Relaxed structures: amorphous Si53Zr24Ca16B7 oxide

A learned potential made each cell by melting and quenching, and DFT then relaxed it at 0 K.

A cell of the glass, with its volume free (B2Ca6O65Si19Zr9), relaxed in r2SCAN+rVV10:
101
Lattice="11.1333 0 0 0 11.1333 0 0 0 11.1333" pbc="T T T"
O 7.164 2.704 0.084
O 5.882 4.955 0.067
Ca 9.697 2.36 0.192
O 1.162 2.911 0.375
Zr 8.755 9.926 0.354
Si 0.342 10.609 0.689
O 10.115 4.601 0.856
O 2.943 8.384 0.868
O 7.847 0.48 0.997
O 6.29 7.072 1.191
O 8.682 6.415 1.265
O 10.549 9.428 1.261
Si 7.098 1.805 1.473
Si 5.498 5.661 1.507
B 1.501 3.499 1.56
O 1.486 4.894 1.585
B 9.846 5.741 1.568
O 3.955 6.048 1.652
O 0.718 0.546 1.877
O 5.544 1.857 1.923
O 7.826 8.953 1.88
Si 7.654 7.37 2.05
Si 3.418 7.542 2.149
O 3.25 0.718 2.406
O 10.722 6.374 2.405
O 8.128 2.537 2.468
O 1.804 2.821 2.69
O 6.065 4.904 2.785
Si 1.754 1.201 2.913
Si 1.052 5.867 2.904
O 2.1 7.092 3.027
O 4.537 8.264 3.046
Si 4.704 1.081 3.09
O 5.571 10.966 3.475
O 7.285 7.172 3.601
Zr 6.232 9.151 3.843
O 8.892 4.661 3.895
Si 8.43 3.11 3.988
O 0.996 5.095 4.288
O 1.368 0.945 4.429
O 4.36 2.032 4.357
O 8.046 9.817 4.479
O 9.585 2.139 4.567
Zr 6.844 5.356 4.657
O 7.081 3.288 4.899
O 5.166 6.106 5.572
Zr 11.005 1.289 5.698
Ca 10.324 5.086 5.703
Ca 2.78 5.356 5.663
O 5.618 8.984 5.697
Si 4.031 1.952 5.927
O 8.279 6.301 5.957
Si 8.466 10.217 5.955
O 10.012 10.737 6.157
O 3.435 0.513 6.39
O 3.126 3.212 6.447
O 7.567 0.334 6.492
O 2.74 7.732 6.54
O 10.872 3.042 6.827
Zr 4.839 7.728 6.868
O 8.394 8.885 6.938
O 5.285 2.26 6.951
O 0.934 5.93 7.046
Si 8.063 7.309 7.183
O 0.979 0.733 7.353
Si 1.477 7.359 7.503
O 8.43 3.558 7.555
Si 2.508 0.399 7.747
Zr 7.22 1.831 7.688
O 6.578 7.111 7.796
O 3.968 5.436 8.038
O 0.162 8.274 7.955
Si 9.834 2.952 8.077
Zr 4.102 3.331 8.386
O 9.039 6.832 8.429
O 9.321 1.447 8.501
O 2.482 10.104 8.469
O 5.022 9.177 8.632
Ca 10.671 10.642 8.557
O 3.032 1.595 8.761
O 6.136 3.562 8.926
O 6.403 0.546 9.044
O 2.26 7.34 8.989
Si 10.263 7.652 9.127
O 10.506 3.617 9.42
Si 3.324 6.126 9.375
Si 5.84 10.263 9.591
O 9.668 8.961 9.827
O 2.485 4.884 9.976
Ca 6.616 7.125 10.019
O 11.023 6.62 10.102
O 4.374 7.07 10.12
Zr 3.235 9.08 10.141
O 7.045 9.409 10.304
O 4.416 2.9 10.538
Si 5.915 3.482 10.531
Zr 0.522 4.799 10.558
O 4.582 10.554 10.652
O 10.342 0.26 10.882
O 1.657 10.403 10.905
Ca 3.086 1.185 11.048

A cell of the glass, with its volume free (B2Ca6O63Si19Zr8), relaxed in r2SCAN+rVV10:
98
Lattice="11.0071 0 0 0 11.0071 0 0 0 11.0071" pbc="T T T"
O 8.573 3.265 0.298
Si 6.941 3.575 0.449
Si 1.577 8.209 0.838
O 0.276 9.151 0.825
O 3.101 8.75 0.922
O 9.365 0.082 0.964
O 2.741 2.42 1.03
Si 9.836 4.063 0.993
O 6.27 2.335 1.133
O 6.956 5.083 1.085
Si 4.375 7.717 1.142
O 0.021 3.027 1.379
O 5.584 8.638 1.64
O 1.928 4.772 1.669
Si 1.586 3.223 1.828
O 7.048 10.802 2.029
O 3.823 6.55 2.139
O 1.315 7.244 2.178
O 9.287 4.875 2.319
Si 8.639 11.004 2.423
Si 7.747 5.483 2.466
Ca 10.094 7.8 2.469
O 7.885 7.072 2.618
Si 2.362 6.025 2.651
Zr 6.779 8.912 3.134
O 8.916 9.577 3.172
O 8.798 1.304 3.321
Ca 6.179 1.567 3.311
O 1.628 2.503 3.314
O 3.108 0.212 3.447
O 7.015 4.6 3.597
Si 2.864 1.694 4.115
O 2.192 5.555 4.126
O 5.441 7.839 4.15
O 4.175 2.571 4.228
Ca 10.745 1.432 4.38
O 1.436 9.771 4.362
B 2.729 10.235 4.375
O 6.134 10.428 4.508
O 10.265 7.615 4.73
B 6.789 4.557 4.964
O 5.601 5.003 5.429
O 3.622 9.87 5.359
O 2.055 1.306 5.501
O 7.669 6.922 5.493
Ca 3.347 4.475 5.567
O 7.72 3.937 5.745
Zr 5.605 7.045 5.838
Si 9.223 6.961 5.799
Zr 0.152 9.182 5.793
Si 5.184 10.188 5.802
O 10.111 2.764 5.974
O 10.278 10.936 6.144
O 9.754 5.491 6.236
O 3.622 6.737 6.204
O 5.09 0.686 6.536
Si 9.173 3.985 6.473
O 5.686 8.967 6.778
O 9.44 8.173 6.944
O 1.566 8.505 6.975
O 7.617 1.25 7.11
O 2.522 3.132 7.361
Si 2.659 7.33 7.376
Zr 2.315 1.043 7.522
Si 6.103 1.535 7.512
O 5.638 3.109 7.545
Zr 9.594 1.358 7.598
O 1.78 6.057 7.886
O 9.07 3.588 8.05
O 6.069 5.78 8.192
O 0.562 0.829 8.313
O 3.73 7.842 8.476
O 3.477 10.678 8.458
Si 5.533 4.315 8.645
Si 9.252 8.031 8.591
O 9.998 6.611 8.807
Si 2.682 3.553 8.918
O 5.762 1.014 9.039
O 4.004 4.449 9.15
O 7.734 7.743 9.052
Zr 5.579 7.771 9.141
O 10.049 9.235 9.253
Ca 8.348 5.265 9.436
O 9.154 0.819 9.47
O 2.966 2.011 9.459
Si 4.67 10.851 9.518
Zr 0.696 5.864 9.564
O 1.4 4 9.733
O 5.701 9.662 9.834
O 6.488 3.853 9.9
Zr 10.638 10.751 10.436
O 1.572 7.239 10.56
Ca 7.27 0.524 10.85
O 4.965 7.001 10.813
Si 2.776 1.259 10.934
O 10.213 5.205 10.94
O 4.121 0.365 10.972
O 1.411 0.462 10.953

A cell of the glass, with its volume free (B4Ca5O63Si18Zr8), relaxed in r2SCAN+rVV10:
98
Lattice="11.1226 0 0 0 11.1226 0 0 0 11.1226" pbc="T T T"
O 6.399 3.131 0.077
O 7.495 5.642 0.125
O 4.185 7.741 0.183
O 0.98 8.456 0.505
O 4.889 5.139 0.557
Zr 4.712 9.665 0.591
Si 6.446 4.617 0.737
O 2.255 2.72 0.838
O 10.543 3.33 0.758
O 10.74 5.718 0.834
O 2.891 10.408 0.835
Si 3.973 6.382 1.131
O 0.47 11.06 1.101
O 2.422 6.038 1.157
Ca 8.576 9.375 1.152
B 11.043 4.455 1.298
Si 1.413 9.774 1.3
O 7.335 0.394 1.445
O 6.341 8.751 1.695
O 6.8 4.438 2.32
Si 1.973 3.197 2.355
O 0.745 4.316 2.412
O 8.6 2.489 2.508
O 4.648 6.808 2.568
Si 8.143 0.93 2.74
O 1.669 9.306 2.841
O 9.781 8.509 2.941
O 4.318 9.402 2.878
O 9.322 10.982 2.949
O 3.306 3.885 2.993
Si 5.482 8.179 2.95
Si 8.077 3.892 3.134
Ca 10.882 6.59 3.187
O 1.592 1.925 3.314
O 9.058 5.082 3.586
O 5.267 2.354 3.833
Si 2.923 9.584 3.81
Si 9.717 9.739 3.961
O 7.317 0.881 4.135
Si 4.129 3.441 4.315
O 6.003 7.858 4.414
O 2.987 11.068 4.415
Si 2.196 1.358 4.721
O 7.524 3.456 4.66
Si 6.533 2.121 4.787
O 2.976 8.334 4.841
O 11.015 10.174 4.788
O 2.772 6.025 4.907
B 2.071 7.179 4.982
O 4.959 4.589 5.053
O 0.751 7.265 5.132
O 8.484 9.571 5.067
O 3.181 2.527 5.278
Zr 4.677 6.539 5.402
O 8.928 7.284 5.589
Zr 8.338 5.318 5.652
B 8.25 8.447 5.803
O 1.11 1.079 5.851
Si 0.139 10.948 6.219
O 6.297 1.896 6.33
O 9.836 4.88 6.55
O 6.579 6.141 6.628
O 9.953 0.289 6.943
O 7.446 8.597 6.949
O 3.995 7.221 7.089
O 1.008 9.828 7.073
Ca 10.842 6.79 7.173
Ca 8.126 10.781 7.713
Si 7.026 7.202 7.813
O 4.898 0.498 7.94
Si 5.755 1.93 7.859
O 5.006 3.19 8.406
O 8.423 6.628 8.399
Si 0.782 9.451 8.633
O 7.092 1.486 8.718
O 10.323 8.926 8.701
O 5.941 7.528 8.936
Zr 3.88 7.604 8.964
O 1.719 8.136 8.958
O 11.077 6.029 9.336
Si 4.304 0.136 9.388
O 3.996 9.671 9.57
O 1.073 10.669 9.59
O 0.386 2.376 9.729
O 9.206 3.946 9.688
O 2.971 5.954 9.673
B 9.367 8.969 9.758
O 3.248 1.255 9.852
O 8.453 9.964 9.87
Ca 3.678 3.692 10.057
Zr 9.184 5.915 10.133
Si 10.098 2.818 10.372
O 5.483 0.142 10.612
Zr 1.271 6.728 10.632
Zr 7.257 1.419 10.733
O 9.205 1.506 10.701
O 9.399 7.962 10.701
Zr 1.432 1.077 10.814

A cell of the glass, with its volume free (B2Ca6O65Si19Zr9), relaxed in r2SCAN+rVV10:
101
Lattice="11.1708 0 0 0 11.1708 0 0 0 11.1708" pbc="T T T"
O 7.699 0.831 0.153
Si 0.686 9.531 0.181
O 1.973 5.436 0.38
Si 7.634 7.914 0.457
Ca 1.299 1.757 0.604
O 9.802 2.201 0.569
O 6.177 7.244 0.62
O 7.745 4.751 0.668
Si 0.637 4.596 0.82
Si 3.359 10.386 0.834
O 10.658 5.747 0.944
O 10.561 8.965 0.947
O 4.518 4.952 1.141
O 1.927 9.729 1.219
Si 8.616 1.431 1.376
O 5.103 1.923 1.441
Zr 6.283 3.726 1.705
O 8.403 7.879 1.91
O 0.868 3.519 1.958
O 9.277 0.314 2.308
O 7.79 2.47 2.299
Zr 5.149 6.717 2.305
O 3.997 10.818 2.274
O 0.998 0.762 2.5
Ca 8.807 5.742 2.651
Zr 9.479 9.514 2.716
Si 4.489 1.176 2.769
O 3.23 7.624 2.757
O 6.437 5.242 2.947
O 5.972 8.193 3.265
O 3.324 2.069 3.373
Ca 1.862 10.066 3.571
O 5.655 0.966 3.862
Zr 1.316 2.088 3.867
B 2.991 6.895 3.852
O 7.866 9.966 3.937
O 10.877 9.474 4.004
O 10.238 5.444 4.188
O 3.894 5.873 4.183
Si 6.898 8.774 4.437
O 1.607 4.284 4.461
Ca 8.805 0.992 4.816
O 1.952 7.048 4.786
O 10.722 2.879 4.881
Si 0.015 4.451 4.933
O 7.956 7.615 4.958
O 1.46 0.601 5.179
Si 5.664 1.007 5.517
O 5.871 9.059 5.665
Zr 2.833 5.199 5.824
O 2.471 9.18 5.8
O 5.343 2.575 5.925
O 4.404 0.088 6.05
O 7.086 0.647 6.049
B 2.091 7.804 6.087
Ca 0.251 10.032 6.215
O 0.518 5.149 6.458
O 2.908 3.244 6.582
Si 8.117 7.426 6.578
Zr 4.284 9.319 6.745
O 9.539 11.125 6.653
O 9.49 6.609 6.806
O 3.223 7.148 6.82
O 0.787 7.74 6.779
Ca 2.586 1.014 7.093
Si 4.471 3.232 7.098
O 4.671 4.852 7.11
O 6.78 6.751 7.124
Si 11.027 6.459 7.241
O 8.305 8.868 7.31
Si 8.78 10.321 7.798
O 0.996 0.003 8.071
Zr 5.349 6.322 8.441
O 4.53 2.337 8.452
O 3.67 10.39 8.468
O 5.201 8.476 8.727
O 11.036 6.253 8.84
O 7.675 10.994 8.797
O 9.966 10.072 8.955
Si 11.053 0.1 9.166
O 10.453 1.624 9.269
O 6.771 5.336 9.343
Si 4.595 9.721 9.597
O 8.788 3.631 9.675
O 3.969 5.678 9.801
O 5.593 11.004 10.109
Si 10.059 2.834 10.26
Si 7.44 4.285 10.313
O 0.964 8.407 10.253
Si 7.235 10.828 10.333
Zr 4.64 1.925 10.437
O 8.648 7.28 10.522
O 0.219 3.722 10.589
Zr 10.611 7.094 10.57
O 6.273 3.153 10.678
O 0.439 11.016 10.705
O 3.213 3.257 10.803
O 3.205 0.565 11.121
Si 3.43 4.873 11.076
O 4.063 9.261 11.065
O 7.46 9.465 11.125

A cell of the glass, with its volume free (B2Ca6O65Si19Zr9), relaxed in r2SCAN+rVV10:
101
Lattice="10.9656 0 0 0 10.9656 0 0 0 10.9656" pbc="T T T"
O 4.34 8.736 0.037
O 1.368 4.44 0.178
O 8.517 1.861 0.449
Si 4.821 1.624 0.563
O 2.587 10.469 0.555
Si 5.772 4.689 0.655
Zr 2.803 5.63 0.651
O 5.687 0.269 0.832
Si 10.143 1.694 0.784
O 5.65 2.99 0.779
O 8.934 8.99 1.104
O 4.894 6.017 1.22
O 1.78 7.438 1.25
Si 10.418 9.651 1.283
O 9.31 5.116 1.394
O 10.305 0.274 1.641
Zr 4.201 10.016 1.672
O 3.862 1.46 1.952
O 10.42 2.75 1.973
O 6.656 4.702 2.08
B 8.057 8.728 2.169
O 7.637 7.515 2.437
Ca 7.129 2.504 2.546
Si 10.001 4.204 2.543
O 2.692 5.079 2.524
O 0.145 9.008 2.625
Si 1.557 8.139 2.714
O 7.776 9.893 2.918
O 2.79 9.148 2.988
Zr 5.992 6.414 3.067
O 5.425 8.763 3.189
O 0.213 4.932 3.293
Si 4.384 1.582 3.54
O 5.36 0.202 3.57
O 8.777 3.759 3.558
Si 1.728 5.323 3.806
Si 6.4 9.905 3.841
O 5.245 2.849 3.902
O 1.594 7.03 3.895
Ca 9.884 0.16 4.068
O 7.936 1.248 4.398
O 3.094 1.303 4.425
O 4.536 6.43 4.355
O 6.84 5.316 4.648
Si 8.155 4.47 4.891
Ca 3.45 8.163 5.043
O 2.271 4.637 5.109
Ca 4.449 4.492 5.448
O 9.443 5.281 5.38
O 6.868 9.708 5.373
O 0.137 1.524 5.481
O 1.828 9.851 5.633
O 8.257 7.598 5.715
O 9.656 9.788 5.83
Si 7.647 1.683 5.908
Zr 2.044 0.797 5.991
O 7.755 3.353 6.035
Si 9.445 6.628 6.227
Si 8.209 9.158 6.205
O 10.879 7.313 6.29
O 6.265 1.261 6.593
O 8.837 1.218 6.939
Si 10.44 1.455 7.002
O 2.521 7.63 7.102
Zr 0.745 8.968 7.117
O 3.343 0.973 7.473
O 0.429 0.247 7.603
O 8.972 6.114 7.743
O 10.735 2.787 7.83
O 7.918 9.248 7.789
O 3.798 5.415 7.86
O 5.161 3.304 8.139
Zr 5.221 1.123 8.304
Si 3.377 6.941 8.281
Ca 7.573 3.746 8.451
O 4.789 7.722 8.561
O 10.308 8.223 8.667
O 2.454 3.374 8.833
Si 3.918 4.077 8.843
O 1.938 9.531 8.759
O 0.398 5.741 8.857
Si 10.057 6.619 8.864
O 5.312 10.232 8.977
Zr 0.508 3.814 9.447
Ca 1.996 0.853 9.472
O 7.047 1.753 9.475
Zr 8.579 9.054 9.649
Si 5.349 8.779 9.671
O 2.662 6.905 9.766
O 9.36 4.156 9.896
O 8.618 0.007 10.003
O 4.086 1.599 10.116
O 6.814 8.392 10.218
B 7.99 1.187 10.261
O 9.151 6.705 10.263
O 4.344 4.598 10.365
O 0.165 1.874 10.513
Zr 2.084 8.798 10.523
O 7.06 5.022 10.569
Si 8.677 5.234 10.886
O 0.114 9.355 10.85

A cell of the glass, with its volume free (B2Ca5O64Si19Zr9), relaxed in r2SCAN+rVV10:
99
Lattice="11.129 0 0 0 11.129 0 0 0 11.129" pbc="T T T"
O 8.91 1.401 0.208
O 5.057 1.381 0.394
Zr 6.051 6.199 0.409
Si 3.81 0.439 0.616
O 4.596 4.412 0.63
O 10.465 10.469 0.637
O 2.299 1.168 0.884
O 2.025 4.724 1.035
O 7.907 5.159 1.032
Si 9.821 0.648 1.344
Ca 10.984 4.726 1.397
Ca 6.9 1.7 1.691
O 11.024 1.711 1.69
Ca 3.005 8.362 1.791
O 3.86 10.466 1.754
O 6.323 10.568 2.108
Si 1.383 1.342 2.242
O 8.842 0.318 2.542
O 6.045 5.971 2.526
Si 7.461 5.023 2.604
O 9.264 8.295 2.596
O 7.006 3.539 2.939
Ca 4.083 4.439 2.904
O 1.903 2.679 2.983
O 11.119 6.333 3.112
O 1.33 0.049 3.167
O 3.354 6.63 3.231
Zr 7.842 9.649 3.198
Si 5.027 10.535 3.178
O 8.643 5.746 3.498
Si 9.68 7.04 3.519
O 4.505 8.989 3.466
O 1.632 8.647 3.653
O 4.35 0.829 3.801
O 7.046 7.99 4.02
Zr 5.291 7.271 4.223
Zr 1.673 6.65 4.32
Si 1.464 10.077 4.393
Si 1.475 3.258 4.473
O 11.002 3.583 4.465
O 2.272 4.653 4.524
O 6.232 10.532 4.464
O 5.081 5.175 4.9
O 10.021 7.668 5.022
O 8.63 9.978 5.109
O 0.085 10.059 5.22
O 2.633 10.516 5.415
O 1.908 2.172 5.544
B 10.448 4.065 5.647
Zr 3.645 1.064 5.719
Si 9.943 9.183 5.654
B 4.507 4.603 5.948
O 2.289 7.187 6.146
O 4.23 3.285 6.21
O 9.511 3.309 6.245
O 10.965 5.227 6.203
O 4.902 7.743 6.155
Zr 6.942 10.783 6.295
O 7.952 1.265 6.775
O 5.176 0.441 6.93
Si 3.682 7.097 6.945
O 4 5.421 7.051
O 9.825 9.167 7.249
Si 8.565 2.636 7.346
O 7.322 3.646 7.687
O 7.226 9.471 7.767
Si 0.003 5.279 7.88
O 2.906 1.614 7.987
O 1.206 4.17 8.047
Zr 3.14 3.708 8.077
Si 8.65 9.01 8.382
O 0.644 6.664 8.513
O 3.596 7.62 8.486
O 9.716 5.073 8.57
O 9.351 2.255 8.735
O 5.025 3.275 8.915
O 8.786 7.522 8.915
Si 6.519 3.818 9.083
Ca 5.302 0.992 9.163
O 8.999 10.143 9.532
O 0.2 0.401 9.567
Zr 1.97 1.195 9.666
O 6.695 5.296 9.697
O 3.246 5.377 9.748
O 0.149 8.933 9.796
Si 3.342 7.017 9.95
Si 0.471 7.377 9.964
O 7.247 2.766 10.14
Si 10.481 10.271 10.146
O 2.652 3.052 10.165
Zr 8.777 6.015 10.208
O 3.427 11.037 10.212
Si 8.914 2.635 10.252
O 1.961 7.487 10.667
O 9.676 3.88 10.872
O 10.635 6.554 10.97
Si 3.127 4.348 11.095
O 4.405 7.389 11.1
O 7.423 7.404 11.105
